Relaxed structures from a DFT study of a Ga dangling bond (backed by two As and one O) near the interface of Al2O3 on Ga-terminated GaAs(001)

They can include metastable forms and reference structures, such as a clean host or a free molecule. Learned potentials proposed many of the starting structures, and made any amorphous part.

A periodic cell (Al112As96Ga112H3O190, charge +1), relaxed in HSE06:
513
Lattice="11.3358 11.3358 0 -11.3358 11.3358 0 -0.0466 0.1965 31.2178" pbc="T T T"
O 1.748 4.101 0.227
Ga -2.673 8.696 0.161
Ga 8.666 8.694 0.151
Ga -8.772 8.826 0.225
Ga 2.575 8.817 0.223
O 1.736 15.427 0.237
Ga 0.133 11.245 0.316
Ga -11.203 11.257 0.313
Ga -3.174 14.088 0.253
Ga 8.164 14.081 0.255
Ga -5.54 16.844 0.315
Ga 5.796 16.836 0.329
Ga -6.077 11.812 0.482
Ga 5.262 11.806 0.48
Ga 2.864 2.912 0.965
Ga 2.861 14.241 0.967
As -1.522 4.292 1.383
As -1.522 15.63 1.382
As 1.26 7.15 1.469
As -4.27 7.264 1.488
As 7.068 7.265 1.482
As 1.254 18.489 1.467
As -1.441 10.048 1.743
As -7.24 10.059 1.7
As 4.1 10.054 1.699
As 9.895 10.051 1.734
As -9.991 12.675 1.911
As 1.342 12.668 1.911
As -4.372 12.799 1.869
As 6.963 12.795 1.869
As 4.373 4.442 1.953
As 4.367 15.772 1.958
Ga -2.873 5.737 2.917
Ga -2.873 17.075 2.914
Ga -0.115 2.966 2.986
Ga 2.694 5.843 3.03
Ga -5.728 8.607 2.997
Ga 5.611 8.605 2.995
Ga -0.115 14.301 2.984
Ga 2.689 17.181 3.029
Ga -0.034 8.527 3.053
Ga -0.038 19.867 3.051
Ga -2.886 11.379 3.189
Ga 8.45 11.376 3.187
Ga 2.79 11.346 3.293
Ga -8.546 11.351 3.297
Ga -5.633 14.3 3.326
Ga 5.702 14.296 3.328
As 1.332 4.348 4.445
As -1.48 7.117 4.444
As 1.33 15.682 4.445
As -1.482 18.455 4.443
As -1.488 1.557 4.501
As -7.172 7.224 4.456
As 4.166 7.225 4.456
As -4.333 9.955 4.527
As 7.003 9.954 4.527
As -1.487 12.894 4.502
As -4.197 4.426 4.567
As 1.331 9.918 4.581
As -7.125 12.844 4.615
As 4.21 12.838 4.612
As -4.195 15.765 4.566
As 1.328 21.255 4.58
Ga 2.74 2.947 5.933
Ga -0.06 5.744 5.904
Ga -5.743 5.798 5.888
Ga 5.595 5.8 5.887
Ga -2.885 8.531 5.903
Ga 8.449 8.531 5.905
Ga -0.07 11.431 5.905
Ga 11.263 11.431 5.906
Ga 2.741 14.279 5.929
Ga -0.062 17.081 5.903
Ga -2.856 2.945 5.973
Ga -8.545 8.572 5.975
Ga 2.794 8.572 5.976
Ga -5.702 11.408 5.981
Ga 5.633 11.407 5.981
Ga -2.855 14.283 5.972
As 1.346 1.494 7.349
As 4.197 4.362 7.318
As -1.475 9.99 7.312
As 9.857 9.99 7.314
As 1.348 12.83 7.349
As 4.196 15.692 7.318
As -1.445 4.344 7.376
As -4.319 7.163 7.354
As 1.359 7.151 7.355
As 7.013 7.166 7.357
As -7.136 9.999 7.38
As 4.199 10.001 7.383
As -4.284 12.854 7.365
As 7.049 12.852 7.366
As -1.446 15.681 7.379
As 1.356 18.485 7.355
Ga -2.862 11.411 8.746
Ga -0.06 2.905 8.78
Ga -2.898 5.74 8.771
Ga 2.793 5.757 8.761
Ga -5.713 8.588 8.784
Ga -0.051 8.597 8.761
Ga 5.62 8.592 8.789
Ga -8.563 11.415 8.776
Ga 2.775 11.419 8.782
Ga 8.47 11.411 8.75
Ga -0.057 14.241 8.779
Ga -5.735 14.27 8.755
Ga 5.606 14.271 8.759
Ga -2.901 17.078 8.771
Ga 2.789 17.084 8.758
Ga -0.053 19.934 8.76
As 1.378 4.328 10.149
As -1.484 7.179 10.17
As 4.186 7.188 10.203
As -4.271 10.012 10.165
As 1.367 9.998 10.222
As 7.056 10.015 10.176
As -7.131 12.833 10.175
As -1.463 12.808 10.201
As 4.203 12.84 10.181
As 9.867 12.809 10.202
As -4.314 15.664 10.208
As 1.368 15.664 10.158
As 7.03 15.662 10.211
As -1.49 18.518 10.172
As 4.194 18.505 10.187
As 1.367 21.331 10.216
Ga -0.032 5.758 11.538
Ga -0.045 17.099 11.547
Ga -0.037 0.091 11.641
Ga 2.755 2.898 11.561
Ga -5.711 5.782 11.611
Ga 5.614 5.786 11.606
Ga -2.887 8.595 11.603
Ga 8.451 8.604 11.608
Ga -5.686 11.414 11.574
Ga 5.655 11.433 11.585
Ga -2.916 14.193 11.608
Ga 2.761 14.249 11.571
Ga 8.426 14.199 11.623
Ga 2.784 19.895 11.641
Ga 2.779 8.581 11.67
Ga -0.037 11.424 11.651
As -1.409 4.299 12.93
As 4.154 4.339 12.941
As -1.453 15.647 12.935
As 1.339 7.115 13.049
As -4.326 7.24 13.045
As 6.99 7.249 13.047
As -7.053 9.979 12.991
As 4.251 10.049 13.028
As 4.158 15.683 12.95
As 1.34 18.452 13.039
As -1.444 21.31 13.049
As 1.39 1.52 13.052
As -1.443 9.962 13.051
As -4.314 12.784 13.084
As 7.009 12.802 13.101
As 1.386 12.867 13.055
Ga -2.82 5.747 14.244
Ga -2.855 17.097 14.271
Ga 2.761 5.656 14.442
Ga -8.443 11.41 14.36
Ga 2.895 11.507 14.449
Ga -5.858 14.239 14.355
Ga -0.046 14.327 14.434
Ga 5.499 14.289 14.399
Ga 2.79 17.037 14.446
Ga -0.02 2.987 14.462
Ga -0.024 8.566 14.5
Ga -2.895 11.291 14.489
Ga 8.469 11.339 14.485
Ga -0.013 19.913 14.481
Ga -5.77 8.593 14.584
Ga 5.573 8.656 14.56
As -4.332 4.443 15.577
As -4.371 15.718 15.614
As -1.467 7.02 15.847
As -9.74 9.937 15.771
As 1.58 9.965 15.782
As -1.451 12.816 15.777
As 9.904 12.832 15.815
As -1.481 18.384 15.831
As 3.92 7.269 15.853
As -7.16 12.846 15.875
As 4.017 18.531 15.893
As 1.417 4.281 16.016
As 4.12 13.001 15.997
As 1.365 15.654 15.959
As -4.229 9.926 16.088
As 7.103 9.989 16.076
Ga 5.768 6.128 16.748
Ga -3.075 14.187 16.914
Ga 8.24 14.236 16.893
Ga -5.705 5.815 17.047
Ga -11.05 11.544 16.968
Ga 0.229 11.535 16.987
Ga -5.491 11.701 17.242
Ga 5.824 11.763 17.229
Ga -3.119 8.001 17.349
Ga 0.177 17.318 17.338
Ga -3.059 19.453 17.337
Ga 0.205 5.981 17.36
Ga -8.713 13.939 17.504
Ga 2.379 14.069 17.615
Ga 2.603 8.679 17.739
Ga 2.666 19.91 17.687
O 6.701 7.224 17.916
O 0.91 7.703 17.949
O -4.313 13.089 17.893
O 7.016 13.124 17.891
O 0.918 19.02 17.912
O -4.66 7.145 17.964
H 5.032 16.08 18.041
O -9.941 12.559 18.167
O 1.292 12.58 18.194
O -0.155 10.418 18.446
O -0.124 21.765 18.43
O -2.621 3.71 18.461
O -2.611 15.017 18.461
O 3.535 3.685 18.631
O -7.003 8.383 18.645
O 4.305 8.418 18.62
O -6.536 11.242 18.707
O 4.81 11.254 18.701
Al -0.248 8.717 18.841
Al -0.193 20.06 18.823
O -1.913 8.015 18.878
O -0.075 16.416 18.93
O -1.885 19.389 18.861
O -0.087 5.129 18.99
O 2.825 15.226 19.012
O -8.991 9.959 19.215
O 2.342 10.016 19.226
Al -5.519 7.611 19.547
Al 5.814 7.636 19.527
Al -10.168 11.29 19.534
Al -3.784 13.757 19.503
Al 7.556 13.78 19.501
Al 1.118 11.31 19.57
Al -1.327 3.885 19.695
Al -1.297 15.213 19.69
Al -7.292 9.729 19.798
Al 4.065 9.783 19.778
O -4.939 15.126 20.047
Al -6.119 12.101 20.146
Al 5.223 12.148 20.123
O 6.396 15.112 20.087
Al -6.884 15.258 20.089
Al 4.383 15.391 20.087
Al 1.382 16.09 20.137
O 4.902 6.079 20.156
O 4.925 17.373 20.228
O -2.183 2.309 20.303
Al 1.221 4.863 20.317
O -4.407 12.088 20.33
O 6.934 12.104 20.32
O -2.213 13.659 20.334
O 1.886 17.931 20.294
O 0.369 3.218 20.373
O 1.817 6.636 20.356
O -3.999 6.912 20.415
O -5.262 9.31 20.439
O 6.077 9.319 20.407
O 0.341 14.505 20.359
O -3.985 18.248 20.357
Al -2.471 7.708 20.591
O -0.036 8.645 20.618
Al -2.449 19.041 20.572
O -0.006 19.94 20.596
O 4.354 13.579 20.702
Al -4.119 5.202 20.818
O -0.442 11.309 20.786
O 10.908 11.291 20.782
O -6.927 13.53 20.815
Al -4.083 16.54 20.785
O -2.3 4.918 20.884
O -2.285 16.258 20.854
Al 3.459 6.738 20.97
O -9.463 12.22 20.984
O 1.86 12.226 21.01
O 2.983 4.566 21.128
O 3.845 8.467 21.135
O -2.608 9.382 21.116
O 8.741 9.38 21.109
Al 3.47 18.011 21.053
O -7.479 8.42 21.164
Al -4.009 10.502 21.217
Al 7.333 10.508 21.202
O -7.06 10.983 21.199
O 4.298 11.029 21.188
O 3.082 15.993 21.286
Al -1.602 12.482 21.373
Al 9.735 12.457 21.355
Al 0.577 18.41 21.416
Al 0.51 7.142 21.479
Al -0.96 9.844 21.619
Al -0.922 21.142 21.592
Al 0.901 2.188 21.662
Al 0.898 13.545 21.68
O 0.302 16.633 21.652
O 0.262 5.341 21.759
Al 3.389 12.531 21.83
Al -7.95 12.485 21.853
O -1.45 18.479 22.038
O -1.461 7.162 22.06
Al 5.01 9.286 22.248
O -2.758 11.572 22.241
O 8.559 11.586 22.23
Al -6.319 9.266 22.262
Al -1.41 5.287 22.444
Al -1.346 16.608 22.392
O -4.578 5.212 22.537
O -4.581 16.539 22.492
O -0.575 1.863 22.609
O -0.57 13.2 22.632
O 2.164 2.722 22.808
O 3.512 6.523 22.828
O 6.467 10.32 22.832
O 2.172 14.075 22.821
O -4.865 10.328 22.851
O 3.546 17.882 22.924
Al 2.958 4.469 22.952
O 6.025 7.872 23.008
Al 2.989 15.814 23.043
O 1.05 19.018 23.022
O 1.025 7.712 23.065
O -5.295 7.875 23.051
O -2.337 3.86 23.332
Al -5.946 6.189 23.342
Al 5.377 6.181 23.273
O -0.602 9.709 23.347
O -4.664 13.438 23.261
O 6.661 13.442 23.274
O -2.326 15.198 23.31
O -0.585 21.024 23.324
O -7.352 12.151 23.475
O 3.983 12.175 23.462
Al -4.115 15.128 23.492
Al 7.204 15.128 23.523
O -6.723 15.711 23.534
O -7.623 9.39 23.61
O 3.701 9.39 23.592
O 4.639 15.712 23.625
Al 2.647 7.895 23.78
Al -3.674 11.69 23.767
Al 7.657 11.687 23.762
Al -0.688 18.964 23.828
Al 2.643 19.242 23.803
Al -0.713 7.648 23.874
Al -1.501 2.462 23.999
Al -1.501 13.808 24.011
O -0.712 17.168 24.022
O -0.756 5.854 24.061
Al -4.207 8.873 24.106
Al 7.131 8.86 24.075
O -9.854 12.019 24.27
O 1.48 12.029 24.276
Al -6.004 12.938 24.27
Al 5.326 12.942 24.29
O 2.041 4.444 24.513
Al 0.37 10.677 24.499
Al -8.263 10.879 24.475
Al 3.068 10.891 24.46
Al 0.374 21.999 24.48
Al 1.537 2.577 24.603
O -3.101 10.2 24.591
O 8.237 10.186 24.56
Al 1.531 13.911 24.617
O 2.031 15.773 24.56
O -2.563 7.829 24.7
O -2.569 19.148 24.671
O -2.579 12.74 24.842
O 8.759 12.732 24.839
O -0.18 3.099 24.942
O 5.255 6.287 25.022
O 1.757 9.712 25.041
O -0.183 14.435 24.959
O 1.755 21.028 25.03
O -6.042 6.286 25.09
O -4.559 15.547 25.132
O -4.919 11.84 25.217
O 6.422 11.827 25.212
O 6.806 15.548 25.169
Al -6.37 15.79 25.339
Al -0.486 4.808 25.408
Al 5 15.791 25.419
Al -0.481 16.15 25.399
O 2.323 7.184 25.453
Al -1.866 9.4 25.533
O -6.699 13.988 25.47
O 4.666 13.982 25.517
O 2.312 18.517 25.475
Al -1.865 20.715 25.501
O -0.32 8.195 25.596
O -5.23 8.958 25.633
O 6.094 8.95 25.599
O -0.324 19.514 25.567
O -0.742 10.794 25.844
O -0.743 22.113 25.822
O -7.351 11.394 25.944
O 3.991 11.393 25.928
Al 2.24 5.454 25.986
Al 2.234 16.794 26.02
Al 1.34 8.466 26.231
Al 1.323 19.797 26.237
O -1.955 5.128 26.349
Al 5.823 7.322 26.299
O -1.968 16.464 26.32
O 2.015 2.305 26.364
Al -5.489 7.335 26.351
Al -5.69 10.527 26.381
Al 5.648 10.517 26.37
Al -3.547 12.488 26.423
Al 7.788 12.484 26.421
O 2.018 13.633 26.375
Al -2.385 7.105 26.52
Al -2.399 18.428 26.493
O 3.755 4.865 26.609
Al -7.643 13.07 26.589
Al 3.693 13.059 26.601
O 3.745 16.204 26.646
Al -3.74 4.569 26.724
O 0.629 5.231 26.715
Al -3.763 15.903 26.69
O 0.611 16.575 26.729
O -4.004 6.505 26.822
O -4.027 17.831 26.768
O -3.423 14.123 27.029
O 7.912 14.113 27.04
O -2.473 8.909 27.116
O -2.477 20.237 27.089
O -6.729 7.239 27.591
O 4.603 7.229 27.561
Al -0.803 11.096 27.574
Al 10.529 11.085 27.551
O -4.656 11.494 27.611
O 6.68 11.484 27.606
Al 0.851 2.298 27.767
O 2.085 9.007 27.757
O 4.826 9.832 27.84
O -2.269 12.028 27.804
O 9.069 12.02 27.797
Al 0.854 13.635 27.776
O -5.29 15.86 27.793
O 6.036 15.864 27.794
O 2.081 20.352 27.754
O -6.511 9.841 27.851
O -0.672 3.163 27.984
O -1.396 6.915 28.001
O -10.648 11.89 28.014
O 0.696 11.893 28.031
O -0.67 14.497 27.985
O -1.417 18.245 27.984
Al -0.955 5.17 28.101
Al -0.954 16.506 28.095
Al 4.507 5.532 28.238
O -6.994 13.019 28.202
O 4.343 13.005 28.212
Al 4.494 16.879 28.262
Al -2.331 2.649 28.424
Al -7.598 8.543 28.392
Al 3.744 8.53 28.385
Al -2.333 13.997 28.421
O -0.331 9.701 28.515
O -0.335 21.028 28.496
O -2.727 4.509 28.741
O -2.713 15.848 28.745
Al -1.678 8.548 28.774
Al -6.515 11.321 28.766
Al 4.825 11.307 28.765
Al -1.688 19.879 28.754
Al 1.423 10.347 28.916
Al -9.919 10.354 28.91
O 1.852 2.836 29.107
O 3.026 5.371 29.075
O 1.86 14.173 29.114
O 3.011 16.727 29.098
Al -3.649 11.46 29.218
Al 7.687 11.451 29.212
Al -4.403 4.852 29.286
O -8.321 11.298 29.277
O 3.021 11.285 29.283
Al -4.391 16.194 29.28
Al 3.13 13.046 29.526
Al -8.206 13.057 29.52
O 0.092 5.34 29.573
O 0.088 16.679 29.573
O -5.669 6.019 29.734
O 5.676 6.028 29.72
O -2.915 9.85 29.721
O 8.42 9.84 29.706
Al 1.711 4.578 29.77
Al 1.704 15.913 29.782
O -3.052 13.191 29.873
O 8.287 13.18 29.874
O -7.826 8.487 30.067
O 3.518 8.473 30.061
O 6.005 11.448 30.075
O -5.335 11.459 30.076
H -0.563 0.975 30.403
H -0.569 12.291 30.403
O -1.553 7.725 30.47
O -1.556 19.058 30.457
O 1.179 10.139 30.699
O 1.17 21.484 30.692
O -4.429 15.57 30.917
O 6.905 15.563 30.922
O -7.404 13.307 31.042
O 3.933 13.301 31.047
Ga -0.476 6.256 31.133
Ga -0.482 17.594 31.128
